Relaxed surfaces of InSc3O6 (R3)

Miller indices refer to the conventional cell with roughly a = 5.4 Å, c = 14.2 Å. A slab's termination, or an adsorbate's site, needn't be the most stable one. Unless it was free, the lattice is the bulk crystal's, which may come from another functional.

A (01-12) slab (3 In, 18 O and 9 Sc atoms), relaxed in r2SCAN with the first 10 atoms held:
30
Lattice="5.3707 0 0 0 5.7014 0 0 0 25.078" pbc="T T F"
O 3.513 1.227 11.353
O 4.532 4.069 11.424
Sc 0 2.057 11.72
Sc 2.685 4.931 11.734
O 1.054 0.469 12.522
O 1.582 3.369 12.504
In 2.685 1.786 13.392
Sc 0 4.607 13.372
O 4.627 2.579 13.724
O 3.49 5.391 13.725
O 0.857 3.677 7.536
O 1.79 0.828 7.611
Sc 0.13 1.819 7.93
Sc 2.515 4.651 7.919
O 4.243 0.225 8.525
O 3.726 3.03 8.557
Sc 2.725 1.463 9.42
In 5.303 4.35 9.453
O 0.792 2.168 9.84
O 1.931 5.056 9.85
O 0.852 4.406 15.209
O 1.861 1.567 15.327
Sc 5.335 2.387 15.665
Sc 2.71 5.199 15.662
O 4.287 0.808 16.506
O 3.759 3.628 16.514
Sc 2.538 2.013 17.213
In 0.108 4.902 17.214
O 0.854 2.953 17.545
O 1.91 0.126 17.574

A (0001) slab (3 In, 18 O and 9 Sc atoms), relaxed in r2SCAN with the first 10 atoms held:
30
Lattice="5.3707 0 0 -2.6853 4.6511 0 0 0 28.5714" pbc="T T F"
In 0 3.101 12.235
O 1.582 0.055 13.08
O 4.532 1.343 13.08
O 1.942 3.253 13.08
Sc 2.685 1.55 13.972
Sc 0 0 14.591
O 3.49 0.131 15.441
O 1.054 1.564 15.441
O 3.513 2.957 15.441
Sc 0 3.101 16.337
In 0 0 8.122
O 1.972 0.081 8.292
O 4.315 1.667 8.292
O 1.769 2.903 8.292
Sc 0 3.101 9.223
Sc 2.685 1.55 9.616
O 0.808 1.644 10.633
O -1.666 3.13 10.633
O 0.858 4.529 10.633
Sc 0 0 11.57
In 2.685 1.55 16.995
O -0.756 1.675 17.887
O 1.612 3.159 17.887
O -0.857 4.468 17.887
Sc 0 0 18.928
Sc 0 3.101 19.314
O 0.82 1.483 20.232
O -1.811 3.199 20.232
O 0.991 4.62 20.232
Sc 2.685 1.55 20.638

A (10-14) slab (4 In, 24 O and 12 Sc atoms), relaxed in r2SCAN with the first 18 atoms held:
40
Lattice="5.3707 0 0 0 7.8326 0 0 0 26.214" pbc="T T F"
O 1.942 3.07 11.128
O 3.49 6.984 11.166
Sc 2.685 1.03 11.484
Sc 2.685 4.963 11.462
In 0 2.674 11.891
Sc 0 6.569 11.919
O 0.827 0.596 12.281
O 4.532 4.582 12.295
O 3.739 1.7 13.132
O 1.582 5.602 13.082
O 0.804 2.834 14.008
O 4.627 6.752 13.969
Sc 0 0.813 14.304
Sc 0 4.712 14.325
In 2.685 6.357 14.732
Sc 2.685 2.418 14.76
O 1.846 0.432 15.136
O 3.513 4.279 15.122
O 3.709 2.107 7.593
O 4.732 7.084 8.234
O 0.785 3.376 8.354
Sc 5.216 1.403 8.495
Sc 5.308 5.118 8.763
Sc 2.626 2.833 8.987
In 2.851 6.943 9.114
O 1.798 0.851 9.407
O 3.438 4.8 9.373
O 4.263 1.889 10.256
O 1.069 5.861 10.254
O 4.24 1.432 15.918
O 1.054 5.418 15.936
O 2.038 2.568 16.871
O 3.52 6.561 16.874
Sc 2.537 0.467 17.056
Sc 2.723 4.553 17.24
In 0.058 2.283 17.45
Sc 0.134 5.998 17.692
O 0.717 0.301 17.91
O 4.555 4.04 17.928
O 1.612 5.278 18.616

A (11-20) slab (4 In, 24 O and 12 Sc atoms), relaxed in r2SCAN with the first 15 atoms held:
40
Lattice="5.7014 0 0 0.6424 7.8063 0 0 0 25.1124" pbc="T T F"
O 2.579 7.032 10.495
Sc 1.759 1.14 11.238
In 4.316 2.797 11.238
Sc 2.057 5.028 11.238
Sc 4.607 6.681 11.238
O 2.219 3.13 12.043
O 3.757 0.758 12.066
O 6.171 5.831 12.292
O 3.369 5.813 12.821
O 0.898 0.829 13.085
O 5.108 3.129 13.18
Sc 4.587 1.125 13.924
Sc 1.435 2.778 13.924
Sc 4.931 5.043 13.924
In 1.786 6.7 13.924
O 3.256 5.645 7.565
O 0.868 0.846 7.826
O 5.149 3.095 7.906
In 1.861 6.72 8.536
Sc 4.701 1.19 8.579
Sc 1.341 2.767 8.588
Sc 4.749 4.979 8.564
O 5.383 6.989 9.237
O 1.188 4.667 9.369
O 2.999 1.935 9.583
O 0.19 1.9 10.175
O 4.048 4.728 10.448
O 1.219 4.66 14.695
O 5.423 7.038 14.684
O 2.973 1.88 14.903
O 0.203 1.93 15.548
O 4.085 4.754 15.825
O 2.598 7.005 15.953
Sc 1.91 1.191 16.566
In 4.268 2.787 16.579
Sc 1.911 4.994 16.583
Sc 4.756 6.73 16.58
O 3.788 0.799 17.286
O 2.285 3.125 17.284
O 6.145 5.79 17.511

A (01-12) slab (2 In, 12 O and 6 Sc atoms), relaxed in r2SCAN with the first 10 atoms held:
20
Lattice="5.3707 0 0 0 5.7014 0 0 0 21.1749" pbc="T T F"
O 0.886 3.669 6.285
O 1.792 0.823 6.361
Sc 0.12 1.811 6.668
Sc 2.554 4.648 6.654
O 4.272 0.204 7.316
O 3.731 3.015 7.348
Sc 2.685 1.435 8.219
In 0 4.316 8.239
O 0.804 2.219 8.572
O 1.942 5.108 8.571
O 3.548 1.212 10.069
O 4.554 4.082 10.183
Sc 0.025 2.016 10.519
Sc 2.661 4.908 10.518
O 1.08 0.444 11.363
O 1.611 3.324 11.353
In 2.8 1.716 12.066
Sc 5.232 4.531 12.065
O 4.605 2.639 12.428
O 3.544 5.466 12.402

A (01-12) slab (2 In, 12 O and 6 Sc atoms), relaxed in r2SCAN with the first 10 atoms held:
20
Lattice="5.3707 0 0 0 5.7014 0 0 0 21.1749" pbc="T T F"
O 4.585 2.666 6.259
O 3.538 5.479 6.283
In 2.772 1.735 6.6
Sc 5.233 4.551 6.61
O 1.059 0.47 7.344
O 1.597 3.351 7.351
Sc 0 2.057 8.205
Sc 2.685 4.931 8.19
O 4.532 4.069 8.501
O 3.513 1.227 8.572
O 0.805 2.2 10.091
O 1.925 5.077 10.081
Sc 2.732 1.477 10.503
In 5.307 4.363 10.484
O 4.25 0.243 11.403
O 3.73 3.05 11.364
Sc 0.14 1.837 11.999
Sc 2.515 4.669 12.012
O 1.797 0.846 12.32
O 0.86 3.695 12.405

A (01-12) slab with OH added as an adsorbate (1 H, 2 In, 13 O and 6 Sc atoms, net moment 1 μB), relaxed in r2SCAN with the first 10 atoms held:
22
Lattice="5.3707 0 0 0 5.7014 0 0 0 21.1749" pbc="T T F"
O 0.886 3.669 6.285
O 1.792 0.823 6.361
Sc 0.12 1.811 6.668
Sc 2.554 4.648 6.654
O 4.272 0.204 7.316
O 3.731 3.015 7.348
Sc 2.685 1.435 8.219
In 0 4.316 8.239
O 0.804 2.219 8.572
O 1.942 5.108 8.571
O 3.507 1.196 10.11
O 4.589 4.098 10.186
Sc 5.339 1.989 10.491
Sc 2.763 4.956 10.46
O 1.599 3.376 11.063
O 1.124 0.477 11.501
Sc 0.171 4.355 12.201
In 2.601 1.905 12.254
O 4.513 2.644 12.357
O 3.729 5.564 12.448
O 1.581 3.313 13.619
H 1.209 2.967 14.436

A (01-12) slab with OH added as an adsorbate (1 H, 2 In, 13 O and 6 Sc atoms, net moment 1 μB), relaxed in r2SCAN with the first 10 atoms held:
22
Lattice="5.3707 0 0 0 5.7014 0 0 0 21.1749" pbc="T T F"
O 4.585 2.666 6.259
O 3.538 5.479 6.283
In 2.772 1.735 6.6
Sc 5.233 4.551 6.61
O 1.059 0.47 7.344
O 1.597 3.351 7.351
Sc 0 2.057 8.205
Sc 2.685 4.931 8.19
O 4.532 4.069 8.501
O 3.513 1.227 8.572
O 0.759 2.173 10.101
O 1.975 5.121 10.111
Sc 2.618 1.399 10.435
In 0.023 4.422 10.434
O 3.724 3.019 11.054
O 4.235 0.222 11.511
Sc 5.221 2.022 12.142
Sc 2.789 4.428 12.195
O 0.981 3.687 12.293
O 1.633 0.756 12.408
O 3.87 3.107 13.542
H 4.205 3.367 14.404

A (01-12) slab with OH added as an adsorbate (1 H, 2 In, 13 O and 6 Sc atoms, net moment 1 μB), relaxed in r2SCAN with the first 10 atoms held:
22
Lattice="5.3707 0 0 0 5.7014 0 0 0 21.1749" pbc="T T F"
O 0.886 3.669 6.285
O 1.792 0.823 6.361
Sc 0.12 1.811 6.668
Sc 2.554 4.648 6.654
O 4.272 0.204 7.316
O 3.731 3.015 7.348
Sc 2.685 1.435 8.219
In 0 4.316 8.239
O 0.804 2.219 8.572
O 1.942 5.108 8.571
O 3.511 1.242 10.091
O 4.559 4.063 10.207
Sc 0.003 2.006 10.461
Sc 2.697 4.934 10.529
O 1.599 3.344 11.193
O 1.051 0.441 11.352
Sc 5.318 4.545 12.085
In 2.624 1.72 12.227
O 4.548 2.64 12.407
O 3.599 5.487 12.394
O 1.282 2.565 13.71
H 0.796 1.974 14.295

A (01-12) slab with OH added as an adsorbate (1 H, 2 In, 13 O and 6 Sc atoms, net moment 1 μB), relaxed in r2SCAN with the first 10 atoms held:
22
Lattice="5.3707 0 0 0 5.7014 0 0 0 21.1749" pbc="T T F"
O 0.886 3.669 6.285
O 1.792 0.823 6.361
Sc 0.12 1.811 6.668
Sc 2.554 4.648 6.654
O 4.272 0.204 7.316
O 3.731 3.015 7.348
Sc 2.685 1.435 8.219
In 0 4.316 8.239
O 0.804 2.219 8.572
O 1.942 5.108 8.571
O 3.498 1.23 10.094
O 4.579 4.059 10.193
Sc 5.319 2.08 10.468
Sc 2.711 4.85 10.513
O 0.99 0.369 11.121
O 1.601 3.297 11.391
In 2.737 1.67 12.184
Sc 5.282 4.549 12.174
O 3.543 5.417 12.341
O 4.597 2.593 12.476
H 0.244 1.423 13.124
O 0.965 0.729 13.261

A (01-12) slab with OH added as an adsorbate (1 H, 2 In, 13 O and 6 Sc atoms, net moment 1 μB), relaxed in r2SCAN with the first 10 atoms held:
22
Lattice="5.3707 0 0 0 5.7014 0 0 0 21.1749" pbc="T T F"
O 4.585 2.666 6.259
O 3.538 5.479 6.283
In 2.772 1.735 6.6
Sc 5.233 4.551 6.61
O 1.059 0.47 7.344
O 1.597 3.351 7.351
Sc 0 2.057 8.205
Sc 2.685 4.931 8.19
O 4.532 4.069 8.501
O 3.513 1.227 8.572
O 0.783 2.186 10.087
O 1.931 5.136 10.098
Sc 2.695 1.412 10.447
In 5.368 4.386 10.477
O 3.73 2.99 11.278
O 4.248 0.227 11.398
Sc 5.367 1.909 11.996
O 1.705 0.753 12.287
Sc 2.72 4.538 12.313
O 0.905 3.642 12.356
O 3.516 4.277 14.029
H 4.318 4.411 14.534

A (01-12) slab (2 In, 12 O and 6 Sc atoms), relaxed in HSE06+D4 with the first 10 atoms held:
20
Lattice="5.3707 0 0 0 5.7014 0 0 0 21.1749" pbc="T T F"
O 0.886 3.669 6.285
O 1.792 0.823 6.361
Sc 0.12 1.811 6.668
Sc 2.554 4.648 6.654
O 4.272 0.204 7.316
O 3.731 3.015 7.348
Sc 2.685 1.435 8.219
In 0 4.316 8.239
O 0.804 2.219 8.572
O 1.942 5.108 8.571
O 3.554 1.21 10.045
O 4.547 4.08 10.157
Sc 0.027 2.015 10.497
Sc 2.66 4.906 10.498
O 1.081 0.441 11.328
O 1.607 3.322 11.323
In 2.805 1.719 12.018
Sc 5.229 4.533 12.018
O 4.596 2.65 12.385
O 3.549 5.475 12.357

A (01-12) slab with OH added as an adsorbate (1 H, 2 In, 13 O and 6 Sc atoms, net moment 1 μB), relaxed in HSE06+D4 with the first 10 atoms held:
22
Lattice="5.3707 0 0 0 5.7014 0 0 0 21.1749" pbc="T T F"
O 0.886 3.669 6.285
O 1.792 0.823 6.361
Sc 0.12 1.811 6.668
Sc 2.554 4.648 6.654
O 4.272 0.204 7.316
O 3.731 3.015 7.348
Sc 2.685 1.435 8.219
In 0 4.316 8.239
O 0.804 2.219 8.572
O 1.942 5.108 8.571
O 3.502 1.229 10.072
O 4.568 4.049 10.169
Sc 5.321 2.076 10.444
Sc 2.708 4.849 10.492
O 0.983 0.364 11.088
O 1.597 3.295 11.357
In 2.746 1.675 12.134
Sc 5.275 4.547 12.121
O 3.545 5.422 12.297
O 4.592 2.597 12.436
H 0.245 1.434 13.072
O 0.967 0.743 13.192
